Relaxed structures from a DFT study of F on O's site in amorphous InGaZnO4

They can include metastable forms and reference structures, such as a clean host or a free molecule. Learned potentials proposed many of the starting structures, and made any amorphous part.

A periodic cell (FGa24In24O95Zn24, charge +1), relaxed in r2SCAN:
168
Lattice="12.747 0 0 0 12.747 0 0 0 12.747" pbc="T T T"
O 2.631 4.392 0.003
In 8.71 1.817 0.101
O 6.814 2.94 0.082
O 3.767 7.084 0.13
O 9.959 3.465 0.218
In 7.045 10.166 0.162
O 6.767 5.745 0.318
O 10.351 6.926 0.345
O 8.24 12.278 0.264
Zn 5.107 2.04 0.487
Ga 9.986 11.511 0.539
O 11.265 0.124 0.582
O 5.979 8.368 0.591
In 3.355 11.633 0.647
O 9.058 9.646 0.688
In 0.173 3.197 0.783
O 1.545 12.695 1.008
O 1.006 6.719 1.144
Zn 3.89 8.734 1.31
O 3.996 0.812 1.507
O 12.62 10.408 1.595
Zn 3.377 4.056 1.75
Zn 6.976 7.131 1.689
Zn 6.726 4.26 1.775
Zn 10.125 3.997 2.032
Zn 12.489 12.314 2.025
O 8.216 1.73 2.165
O 1.785 2.962 2.194
O 5.076 3.27 2.152
Ga 10.317 6.954 2.174
Ga 2.212 1.141 2.317
O 11.595 2.708 2.336
O 7.045 10.396 2.371
O 3.88 10.469 2.425
O 9.714 11.5 2.513
In 7.793 12.493 2.459
O 11.276 5.492 2.644
O 8.534 7.312 2.747
O 8.343 4.436 2.88
O 10.941 8.499 2.937
In 8.977 9.443 2.864
O 3.447 7.796 2.969
In 1.516 6.864 3.134
Zn 5.078 1.594 3.237
O 6.181 6.07 3.204
Ga 12.385 9.581 3.213
Ga 5.478 10.661 3.331
O 0.56 0.778 3.351
O 3.016 5.19 3.387
O 5.92 12.466 3.6
Ga 4.459 6.428 3.688
O 3.206 1.504 3.966
O 1.124 8.798 4.004
Ga 11.893 2.17 4.06
In 8.37 2.609 4.107
Zn 2.975 9.64 4.149
Ga 7.983 5.893 4.175
O 11.943 10.911 4.408
In 2.305 3.451 4.501
O 8.356 0.34 4.573
In 10.025 11.816 4.618
In 11.417 5.25 4.711
O 5.096 9.539 4.716
O 6.397 2.048 4.818
O 10.271 3.317 4.77
O 0.537 6.258 4.893
O 8.983 9.861 4.886
Zn 0.42 12.376 4.878
O 0.277 3.408 5.001
O 9.667 6.369 4.971
O 2.342 11.485 5.007
O 11.283 0.786 5.114
Ga 6.635 0.224 5.394
Ga 3.224 0.315 5.392
O 4.444 6.905 5.449
O 7.592 4.506 5.492
O 3.934 3.625 5.801
Zn 5.848 3.586 5.843
O 7.338 7.198 5.823
Ga 5.735 8.215 5.845
O 4.855 12.625 6.042
In 9.442 8.153 6.073
In 0.611 7.843 6.228
O 11.519 8.74 6.295
O 2.238 1.306 6.595
Zn 9.645 3.809 6.647
Zn 3.759 5.523 6.566
Zn 11.748 10.539 6.578
O 2.244 9.056 6.683
Zn 1.839 10.889 6.838
O 10.147 11.684 6.755
O 0.181 12.046 6.832
O 11.441 4.899 6.869
Ga 0.207 3.801 6.994
O 1.925 4.509 7.044
Ga 7.318 5.675 7.082
O 7.14 12.223 7.102
In 10.911 0.842 7.285
O 5.626 4.93 7.357
O 9.316 2.095 7.555
O 12.564 2.103 7.596
O 5.538 8.825 7.551
Ga 8.607 11.296 7.688
In 3.192 2.825 7.794
O 8.411 9.457 7.794
Ga 1.088 0.599 7.977
O 10.116 7.173 8.001
O 8.644 4.741 8.053
In 5.216 12.332 8.057
O 3.453 6.763 8.213
O 0.346 7.125 8.344
In 3.616 8.876 8.275
O 4.777 1.635 8.373
Ga 11.575 5.944 8.521
O 2.215 11.883 8.469
O 7.021 6.778 8.771
Zn 9.96 8.914 8.882
O 0.126 4.451 8.98
In 1.846 5.62 9.038
F 11.61 9.994 9.058
In 5.121 5.871 9.184
O 4.64 10.671 9.202
O 11.924 0.324 9.272
O 1.809 1.812 9.3
In 6.822 8.881 9.304
O 9.368 11.665 9.336
In 8.74 2.844 9.434
O 3.477 4.281 9.371
In 8.901 6.279 9.608
O 2.188 9.316 9.816
In 12.571 2.497 9.887
Ga 5.556 1.895 10.023
O 6.7 3.28 9.957
Zn 0.543 8.15 10.046
O 6.098 0.119 10.084
Ga 11.159 11.607 10.087
O 10.684 3.15 10.183
Ga 2.026 11.16 10.152
O 10.906 6.008 10.29
O 8.854 8.287 10.402
O 5.105 7.895 10.519
Zn 8.041 12.248 10.657
O 6.942 10.438 10.767
Ga 5.165 11.418 10.847
O 8.636 1.306 10.874
O 1.881 6.743 10.882
Zn 2.54 1.292 11.042
O 8.625 4.748 10.99
O 0.434 11.308 11.107
Zn 3.723 4.007 11.248
O 5.306 5.238 11.154
O 3.23 12.164 11.177
Zn 3.255 8.423 11.284
O 4.295 2.141 11.412
Ga 10.557 4.469 11.487
Ga 6.941 4.336 11.611
O 10.528 10.793 11.616
O 12.337 8.398 11.696
O 0.717 1.941 11.821
In 10.204 8.679 11.948
Zn 0.129 0.12 12.237
Ga 5.484 6.895 12.162
O 12.316 4.687 12.255
Ga 2.192 6.157 12.614
Zn 12.219 6.589 12.627
O 2.614 9.669 12.715
Zn 0.609 9.838 12.65
O 5.288 11.285 12.666

A periodic cell (FGa24In24O95Zn24, charge +1), relaxed in HSE06:
168
Lattice="12.747 0 0 0 12.747 0 0 0 12.747" pbc="T T T"
O 2.668 4.405 -0.001
In 8.682 1.832 0.103
O 6.802 2.947 0.074
O 3.772 7.089 0.108
O 9.926 3.47 0.22
In 7.037 10.164 0.156
O 6.752 5.742 0.314
O 8.232 12.287 0.271
O 10.357 6.964 0.364
Zn 5.091 2.044 0.484
Ga 9.972 11.524 0.529
O 11.278 0.098 0.592
O 5.987 8.367 0.585
In 3.367 11.63 0.646
O 9.053 9.665 0.677
In 0.176 3.179 0.776
O 1.565 12.691 1.01
O 1.023 6.694 1.16
Zn 3.9 8.729 1.31
O 4.003 0.801 1.52
O 12.653 10.392 1.612
Zn 6.971 7.119 1.691
Zn 3.364 4.06 1.766
Zn 6.721 4.253 1.765
Zn 10.131 4.006 2.028
Zn 12.512 12.296 2.019
O 5.068 3.266 2.143
O 8.197 1.723 2.16
O 1.782 2.951 2.17
Ga 10.304 6.971 2.188
Ga 2.218 1.142 2.316
O 11.607 2.719 2.331
O 7.047 10.4 2.364
O 3.899 10.469 2.427
O 9.702 11.502 2.513
In 7.796 12.491 2.457
O 11.249 5.508 2.661
O 8.526 7.33 2.749
O 8.33 4.432 2.886
O 10.93 8.516 2.939
In 8.974 9.455 2.857
O 3.446 7.778 2.962
In 1.519 6.866 3.147
Zn 5.077 1.596 3.24
O 6.176 6.077 3.218
Ga 12.384 9.578 3.221
O 0.567 0.776 3.347
Ga 5.492 10.657 3.338
O 3.01 5.184 3.416
O 5.935 12.461 3.603
Ga 4.456 6.428 3.703
O 3.201 1.516 3.974
Ga 11.91 2.171 4.046
O 1.129 8.797 3.997
In 8.375 2.605 4.088
Zn 2.967 9.66 4.118
Ga 7.976 5.888 4.178
O 11.936 10.915 4.404
In 2.32 3.45 4.528
O 8.362 0.346 4.561
In 10.023 11.826 4.606
In 11.402 5.254 4.715
O 5.11 9.536 4.72
O 6.414 2.056 4.813
O 10.264 3.32 4.761
O 0.509 6.282 4.889
O 9.001 9.861 4.876
Zn 0.418 12.376 4.874
O 0.295 3.399 4.996
O 9.659 6.375 4.965
O 2.351 11.495 5.015
O 11.279 0.795 5.098
Ga 6.642 0.235 5.383
Ga 3.228 0.325 5.399
O 7.595 4.518 5.505
O 4.446 6.906 5.457
O 3.942 3.62 5.825
O 7.339 7.207 5.839
Zn 5.86 3.588 5.856
Ga 5.734 8.215 5.856
O 4.862 12.651 6.043
In 9.445 8.154 6.057
In 0.594 7.836 6.249
O 11.517 8.742 6.308
O 2.247 1.302 6.608
Zn 9.632 3.81 6.645
Zn 3.773 5.522 6.585
Zn 11.725 10.552 6.554
O 2.206 9.051 6.723
O 10.135 11.704 6.742
Zn 1.833 10.893 6.837
O 0.175 12.049 6.821
O 11.446 4.886 6.861
Ga 0.209 3.791 6.989
O 1.924 4.495 7.042
Ga 7.327 5.685 7.091
O 7.139 12.223 7.085
In 10.913 0.849 7.265
O 5.635 4.952 7.372
O 9.337 2.1 7.572
O 12.563 2.094 7.59
O 5.529 8.808 7.568
Ga 8.602 11.297 7.674
In 3.187 2.819 7.807
O 8.413 9.463 7.793
Ga 1.081 0.592 7.974
O 10.116 7.153 7.987
In 5.234 12.346 8.048
O 8.641 4.742 8.06
O 3.445 6.765 8.229
O 0.343 7.104 8.349
In 3.609 8.875 8.274
O 4.766 1.629 8.388
Ga 11.575 5.925 8.516
O 2.176 11.872 8.481
O 7.036 6.784 8.787
Zn 9.966 8.886 8.86
O 0.131 4.435 8.972
In 1.843 5.607 9.036
F 11.577 10.016 9.053
In 5.124 5.903 9.18
O 4.624 10.7 9.174
O 11.909 0.321 9.268
O 1.797 1.808 9.296
In 6.839 8.873 9.3
O 9.336 11.696 9.318
In 8.756 2.835 9.444
O 3.473 4.286 9.359
In 8.912 6.272 9.609
O 2.207 9.308 9.828
In 12.567 2.485 9.876
Ga 5.561 1.89 10.026
O 6.721 3.255 9.96
O 6.098 0.115 10.081
Zn 0.562 8.128 10.063
Ga 11.105 11.622 10.062
O 10.692 3.13 10.2
Ga 2.026 11.152 10.16
O 10.905 5.976 10.276
O 8.888 8.278 10.4
O 5.119 7.893 10.516
Zn 8.025 12.26 10.656
O 6.929 10.419 10.759
Ga 5.159 11.412 10.829
O 8.638 1.313 10.89
O 1.872 6.718 10.883
Zn 2.543 1.285 11.031
O 8.627 4.751 10.987
O 5.329 5.245 11.127
O 0.455 11.297 11.127
Zn 3.746 4.019 11.235
O 3.235 12.159 11.175
Zn 3.267 8.422 11.289
O 4.295 2.145 11.404
Ga 10.557 4.453 11.49
Ga 6.947 4.333 11.598
O 10.514 10.809 11.601
O 12.335 8.396 11.702
O 0.707 1.938 11.814
In 10.211 8.696 11.951
Zn 0.13 0.111 12.233
Ga 5.491 6.896 12.154
O 12.296 4.682 12.29
Ga 2.2 6.155 12.616
O 5.286 11.274 12.647
Zn 12.214 6.59 12.662
O 2.634 9.673 12.723
Zn 0.62 9.84 12.651

A periodic cell (FGa24In24O95Zn24, charge -1), relaxed in r2SCAN:
168
Lattice="12.747 0 0 0 12.747 0 0 0 12.747" pbc="T T T"
O 2.739 4.444 0.006
In 8.705 1.829 0.134
O 6.794 2.909 0.093
In 7.125 10.136 0.126
O 10.008 3.444 0.251
O 10.409 6.975 0.282
O 8.29 12.308 0.296
O 6.741 5.657 0.376
Zn 5.098 2.036 0.495
O 6.004 8.409 0.629
Ga 10.039 11.509 0.577
In 3.372 11.632 0.649
O 11.308 0.133 0.74
O 9.144 9.648 0.651
In 0.111 3.197 0.8
O 1.095 6.712 1.109
O 1.544 12.639 1.112
Zn 3.996 8.71 1.237
O 3.992 0.813 1.504
O 12.633 10.347 1.522
Zn 6.976 7.09 1.664
Zn 3.39 4.051 1.761
Zn 6.718 4.252 1.817
Zn 10.113 4.011 2.063
Ga 10.344 6.981 2.093
O 8.211 1.74 2.204
O 1.781 2.966 2.175
O 5.079 3.25 2.196
Zn 12.466 12.221 2.199
Ga 2.2 1.142 2.344
O 11.586 2.733 2.392
O 7.083 10.396 2.359
O 3.903 10.464 2.404
O 9.701 11.471 2.548
In 7.827 12.489 2.478
O 11.276 5.514 2.627
O 8.557 7.301 2.707
O 8.353 4.433 2.915
O 3.484 7.763 2.88
In 8.999 9.424 2.86
O 10.962 8.473 2.973
In 1.545 6.867 3.113
Zn 5.097 1.572 3.247
O 6.202 6.058 3.215
Ga 12.422 9.549 3.152
Ga 5.507 10.654 3.292
O 0.589 0.837 3.443
O 3.021 5.182 3.403
O 5.941 12.46 3.606
Ga 4.478 6.427 3.665
O 3.227 1.501 3.973
O 1.17 8.811 3.977
Ga 11.907 2.157 4.101
In 8.393 2.605 4.142
Zn 3.002 9.664 4.1
O 12.003 11.072 4.093
Ga 8.005 5.926 4.189
In 2.287 3.437 4.501
O 8.387 0.308 4.602
In 11.418 5.271 4.696
O 5.096 9.526 4.66
In 10.071 11.759 4.659
O 10.281 3.324 4.805
O 6.425 2.033 4.85
O 0.539 6.292 4.875
O 9 9.836 4.905
Zn 0.442 12.365 4.936
O 0.261 3.446 5.007
O 9.68 6.39 5.006
O 2.376 11.48 5.025
O 11.271 0.782 5.163
Ga 6.667 0.202 5.414
Ga 3.234 0.322 5.41
O 4.44 6.916 5.42
O 7.629 4.506 5.51
O 3.919 3.61 5.789
O 7.338 7.215 5.762
Ga 5.733 8.227 5.825
Zn 5.853 3.555 5.867
In 9.465 8.172 6.146
O 4.874 12.64 6.054
In 0.619 7.869 6.228
O 11.556 8.835 6.203
Zn 3.746 5.505 6.507
O 2.218 1.302 6.596
Zn 9.618 3.86 6.667
O 2.249 9.047 6.738
O 10.145 11.672 6.789
O 0.208 11.997 6.846
O 11.416 4.943 6.869
Zn 11.732 10.523 6.931
Zn 1.9 10.883 6.871
Ga 0.167 3.825 7.011
O 1.898 4.481 7.048
Ga 7.331 5.674 7.068
O 7.153 12.199 7.129
In 10.86 0.872 7.311
O 5.625 4.893 7.31
O 5.524 8.941 7.482
O 9.281 2.136 7.568
O 12.542 2.119 7.576
In 3.17 2.83 7.8
Ga 8.621 11.301 7.782
Ga 1.052 0.603 7.997
O 8.443 9.472 7.993
O 8.651 4.783 8.115
O 3.392 6.713 8.094
O 10.048 7.246 8.052
In 5.219 12.334 8.073
O 0.282 7.127 8.333
In 3.646 8.819 8.343
O 4.761 1.644 8.368
Ga 11.472 5.974 8.529
O 2.25 11.934 8.476
O 6.977 6.803 8.577
O 0.081 4.469 8.989
In 1.814 5.621 9.024
F 11.673 10.125 8.98
In 5.092 5.89 9.101
O 11.997 0.353 9.231
Zn 9.886 8.84 9.202
O 4.652 10.707 9.245
O 1.8 1.838 9.31
In 6.705 8.87 9.345
O 9.436 11.862 9.337
O 3.471 4.299 9.372
In 8.724 2.903 9.459
In 8.709 6.36 9.773
O 2.137 9.364 9.789
In 12.585 2.516 9.911
Ga 5.537 1.919 10.02
O 6.663 3.308 9.958
Zn 0.528 8.17 10.009
O 6.104 0.162 10.089
Ga 11.218 11.675 10.112
O 10.691 3.102 10.228
O 4.837 7.99 10.185
Ga 2.056 11.2 10.158
O 10.775 5.975 10.27
Zn 8.082 12.296 10.688
O 7.013 10.517 10.755
O 8.597 1.369 10.903
O 1.86 6.728 10.86
Ga 5.207 11.459 10.872
O 8.616 4.665 11.012
Zn 2.533 1.333 11.068
O 5.387 5.347 11.074
O 7.42 7.623 11.052
O 0.466 11.382 11.111
Zn 3.825 4.093 11.245
O 3.248 12.21 11.203
Zn 3.221 8.452 11.258
O 4.286 2.188 11.415
Ga 10.55 4.462 11.493
Ga 6.919 4.339 11.649
O 10.585 10.925 11.638
O 12.399 8.41 11.678
In 10.158 8.679 11.726
O 0.717 1.928 11.865
Ga 5.801 7.05 11.954
O 12.313 4.697 12.246
Zn 0.143 0.096 12.371
Ga 2.335 6.216 12.591
Zn 12.286 6.624 12.584
Zn 0.638 9.827 12.604
O 3.926 7.148 12.69
O 2.647 9.694 12.698
O 5.329 11.27 12.681

A periodic cell (FGa24In24O95Zn24, charge -1), relaxed in HSE06:
168
Lattice="12.747 0 0 0 12.747 0 0 0 12.747" pbc="T T T"
O 2.771 4.459 0.006
In 8.675 1.841 0.135
O 6.782 2.915 0.085
In 7.118 10.136 0.122
O 9.958 3.455 0.253
O 10.418 7.007 0.304
O 8.287 12.325 0.305
O 6.734 5.655 0.367
Zn 5.08 2.042 0.492
O 6.018 8.405 0.623
O 9.138 9.67 0.639
Ga 10.026 11.524 0.566
In 3.384 11.63 0.648
O 11.321 0.109 0.749
In 0.127 3.186 0.794
O 1.118 6.69 1.125
O 1.568 12.645 1.106
Zn 4.006 8.705 1.232
O 4.003 0.802 1.521
O 12.69 10.338 1.549
Zn 6.979 7.08 1.666
Zn 3.378 4.057 1.777
Zn 6.715 4.248 1.808
Zn 10.121 4.019 2.058
Ga 10.336 6.995 2.11
O 8.192 1.736 2.202
O 1.782 2.955 2.156
O 5.072 3.248 2.186
Zn 12.488 12.208 2.192
Ga 2.208 1.143 2.344
O 11.602 2.743 2.378
O 7.088 10.402 2.355
O 3.922 10.465 2.405
O 9.695 11.473 2.55
In 7.833 12.488 2.479
O 11.253 5.527 2.647
O 8.554 7.319 2.713
O 8.344 4.432 2.92
O 3.489 7.74 2.865
In 9.001 9.436 2.854
O 10.958 8.494 2.965
In 1.555 6.871 3.124
Zn 5.094 1.573 3.249
O 6.2 6.06 3.221
Ga 12.427 9.55 3.165
Ga 5.521 10.652 3.297
O 0.595 0.833 3.436
O 3.015 5.176 3.43
O 5.956 12.455 3.611
Ga 4.479 6.423 3.673
O 3.22 1.512 3.982
O 1.182 8.809 3.97
Ga 11.919 2.16 4.084
In 8.396 2.606 4.124
Zn 2.999 9.687 4.076
O 11.996 11.066 4.107
Ga 8 5.923 4.194
In 2.294 3.436 4.527
O 8.393 0.311 4.594
In 11.41 5.273 4.702
O 5.108 9.521 4.657
In 10.07 11.763 4.651
O 6.441 2.041 4.846
O 10.274 3.326 4.793
O 0.518 6.314 4.872
O 9.021 9.829 4.899
Zn 0.439 12.365 4.93
O 0.272 3.44 5.001
O 9.678 6.394 5.005
O 2.385 11.49 5.034
O 11.268 0.79 5.145
Ga 6.673 0.212 5.404
Ga 3.238 0.332 5.419
O 4.446 6.912 5.422
O 7.63 4.513 5.518
O 3.92 3.604 5.81
O 7.339 7.216 5.765
Ga 5.734 8.225 5.828
Zn 5.858 3.559 5.872
In 9.477 8.168 6.137
O 4.88 12.665 6.057
In 0.609 7.859 6.25
O 11.561 8.831 6.219
Zn 3.758 5.503 6.521
O 2.223 1.298 6.609
Zn 9.605 3.861 6.664
O 2.216 9.043 6.777
O 10.134 11.692 6.78
O 0.201 12.001 6.837
O 11.417 4.936 6.866
Zn 11.713 10.534 6.923
Zn 1.894 10.887 6.871
Ga 0.164 3.819 7.014
O 1.893 4.465 7.048
Ga 7.333 5.678 7.072
O 7.151 12.202 7.115
In 10.863 0.882 7.283
O 5.629 4.902 7.319
O 5.515 8.927 7.486
O 9.303 2.142 7.586
O 12.539 2.111 7.569
In 3.161 2.824 7.811
Ga 8.614 11.3 7.769
Ga 1.043 0.596 7.996
O 10.041 7.243 8.046
O 8.435 9.479 7.995
O 8.646 4.782 8.117
O 3.382 6.706 8.102
In 5.236 12.347 8.066
O 0.278 7.108 8.342
In 3.644 8.812 8.343
O 4.745 1.636 8.384
Ga 11.464 5.969 8.528
O 2.212 11.925 8.487
O 6.981 6.802 8.576
O 0.082 4.456 8.985
In 1.809 5.607 9.023
F 11.645 10.151 8.972
In 5.09 5.91 9.096
O 11.977 0.355 9.225
Zn 9.881 8.835 9.2
O 4.64 10.734 9.221
O 1.783 1.835 9.307
In 6.708 8.858 9.342
O 9.404 11.867 9.327
O 3.465 4.3 9.362
In 8.736 2.897 9.468
In 8.705 6.348 9.768
O 2.153 9.357 9.798
In 12.577 2.505 9.902
Ga 5.537 1.914 10.023
O 6.676 3.284 9.96
Zn 0.552 8.151 10.028
O 6.104 0.16 10.088
Ga 11.169 11.692 10.091
O 10.696 3.089 10.244
O 4.837 7.996 10.156
Ga 2.058 11.193 10.165
O 10.76 5.954 10.259
Zn 8.062 12.305 10.684
O 6.995 10.502 10.753
O 8.598 1.374 10.914
O 1.86 6.704 10.86
Ga 5.203 11.454 10.857
O 8.612 4.662 11.002
O 7.413 7.608 11.033
Zn 2.532 1.325 11.056
O 5.402 5.348 11.051
O 0.487 11.374 11.129
Zn 3.836 4.099 11.233
O 3.254 12.206 11.202
Zn 3.24 8.455 11.256
O 4.282 2.19 11.409
Ga 10.544 4.45 11.498
Ga 6.921 4.334 11.636
O 10.585 10.945 11.63
O 12.412 8.405 11.692
In 10.178 8.687 11.732
O 0.705 1.93 11.858
Ga 5.817 7.039 11.955
O 12.287 4.691 12.282
Zn 0.149 0.089 12.37
Ga 2.349 6.219 12.591
Zn 12.287 6.624 12.62
Zn 0.653 9.833 12.607
O 3.939 7.152 12.667
O 2.672 9.696 12.704
O 5.328 11.265 12.666
